Relaxed structures: R32 Ni3S2(10-11) on Fm-3m Co2FeGa(100)

1 cell of Ni3S2(10-11) on 1 of Co2FeGa(100), with [01-1-1] along [011]; the film is strained by −0.1% and −1.1% in the plane and +0.8% along its normal. The learned potential PET-MAD placed the film on the substrate, for up to three pairs of terminations. DFT then relaxed up to 6 Å on each side of the interface, with the rest of the substrate held and the rest of the film rigid, and the same atoms of each slab alone.

The interface (10 Co, 5 Fe, 5 Ga, 9 Ni and 6 S atoms), relaxed in r2SCAN+rVV10:
35
Lattice="3.9973 0 0 0 3.9973 0 0 0 38.4" pbc="T T F"
Co 1.999 0 6.865
Co 0 1.999 6.865
Fe 0 0 8.278
Ga 1.999 1.999 8.278
Co 1.999 0 9.692
Co 0 1.999 9.692
Ga 0 0 11.105
Fe 1.999 1.999 11.105
Co 1.999 0 12.518
Co 0 1.999 12.518
Fe 0 0 13.931
Ga 1.999 1.999 13.931
Co 3.996 1.999 15.347
Co 1.998 3.996 15.357
Fe 1.997 1.994 16.752
Ga 0.001 3.995 16.758
Co 2 0.001 18.244
Co 3.99 1.989 18.188
Ga 1.986 2.018 19.637
Fe 0.007 3.959 19.556
Ni 1.996 3.931 21.197
S 3.964 0.849 21.651
Ni 0.005 2.848 22.47
Ni 1.072 0.851 23.543
S 2.028 2.853 23.513
Ni 2.099 3.796 25.531
S 0.093 0.789 25.574
Ni 0.079 2.772 26.561
Ni 1.103 0.793 27.593
S 2.098 2.78 27.552
Ni 2.165 3.721 29.537
S 0.147 0.755 29.601
Ni 0.127 2.762 30.635
Ni 1.279 0.82 31.514
S 2.119 2.813 31.633

The slab of Fm-3m Co2FeGa(100) alone (10 Co, 5 Fe and 5 Ga atoms), relaxed in r2SCAN+rVV10:
20
Lattice="3.9973 0 0 0 3.9973 0 0 0 25.92" pbc="T T F"
Co 1.999 0 6.6
Co 0 1.999 6.6
Fe 0 0 8.014
Ga 1.999 1.999 8.014
Co 1.999 0 9.427
Co 0 1.999 9.427
Ga 0 0 10.84
Fe 1.999 1.999 10.84
Co 1.999 0 12.253
Co 0 1.999 12.253
Fe 0 0 13.667
Ga 1.999 1.999 13.667
Co 1.998 0 15.098
Co 0 1.999 15.098
Ga 3.997 0 16.487
Fe 1.998 1.999 16.48
Co 1.998 0.001 17.976
Co 3.997 1.998 17.976
Fe 3.997 3.997 19.249
Ga 1.998 2 19.353

The strained slab of R32 Ni3S2(10-11) alone (9 Ni and 6 S atoms), relaxed in r2SCAN+rVV10:
15
Lattice="3.9973 0 0 0 3.9973 0 0 0 24" pbc="T T F"
S 0.129 0.776 6.913
Ni 2.127 3.918 7.046
Ni 0.073 2.774 7.927
Ni 1.035 0.82 9.021
S 2.068 2.793 8.955
S 0.086 0.747 11.016
Ni 2.095 3.751 10.968
Ni 0.077 2.729 12.004
Ni 1.101 0.75 13.036
S 2.096 2.737 12.995
S 0.145 0.713 15.044
Ni 2.163 3.679 14.98
Ni 0.125 2.719 16.078
Ni 1.277 0.778 16.957
S 2.118 2.77 17.076

The interface (10 Co, 5 Fe, 5 Ga, 9 Ni and 6 S atoms), relaxed in r2SCAN+rVV10:
35
Lattice="3.9973 0 0 0 3.9973 0 0 0 38.4" pbc="T T F"
Ga 0 0 6.915
Fe 1.999 1.999 6.915
Co 1.999 0 8.328
Co 0 1.999 8.328
Fe 0 0 9.742
Ga 1.999 1.999 9.742
Co 1.999 0 11.155
Co 0 1.999 11.155
Ga 0 0 12.568
Fe 1.999 1.999 12.568
Co 1.999 0 13.981
Co 0 1.999 13.981
Ga 2 1.996 15.396
Fe 3.993 3.993 15.398
Co 0.004 1.989 16.831
Co 1.985 3.988 16.821
Ga 3.974 3.955 18.21
Fe 2.006 1.996 18.265
Co 1.953 0.079 19.695
Co 0.021 1.876 19.664
Ni 2.082 2.143 21.203
S 0.097 3.175 21.367
Ni 0.05 1.123 22.259
S 2.08 1.153 23.322
Ni 1.088 3.144 23.349
Ni 2.122 2.094 25.34
S 0.115 3.082 25.369
Ni 0.098 1.068 26.367
S 2.116 1.075 27.358
Ni 1.122 3.086 27.399
Ni 2.184 2.017 29.343
S 0.166 3.048 29.407
Ni 0.146 1.057 30.441
Ni 1.298 3.113 31.32
S 2.138 1.109 31.439

The slab of Fm-3m Co2FeGa(100) alone (10 Co, 5 Fe and 5 Ga atoms), relaxed in r2SCAN+rVV10:
20
Lattice="3.9973 0 0 0 3.9973 0 0 0 25.92" pbc="T T F"
Ga 0 0 6.6
Fe 1.999 1.999 6.6
Co 1.999 0 8.014
Co 0 1.999 8.014
Fe 0 0 9.427
Ga 1.999 1.999 9.427
Co 1.999 0 10.84
Co 0 1.999 10.84
Ga 0 0 12.253
Fe 1.999 1.999 12.253
Co 1.999 0 13.667
Co 0 1.999 13.667
Fe 0 0 15.08
Ga 1.999 1.999 15.065
Co 1.999 0 16.505
Co 0 1.999 16.505
Fe 1.999 1.998 17.873
Ga 0 0 17.96
Co 1.999 0 19.428
Co 0 1.999 19.428
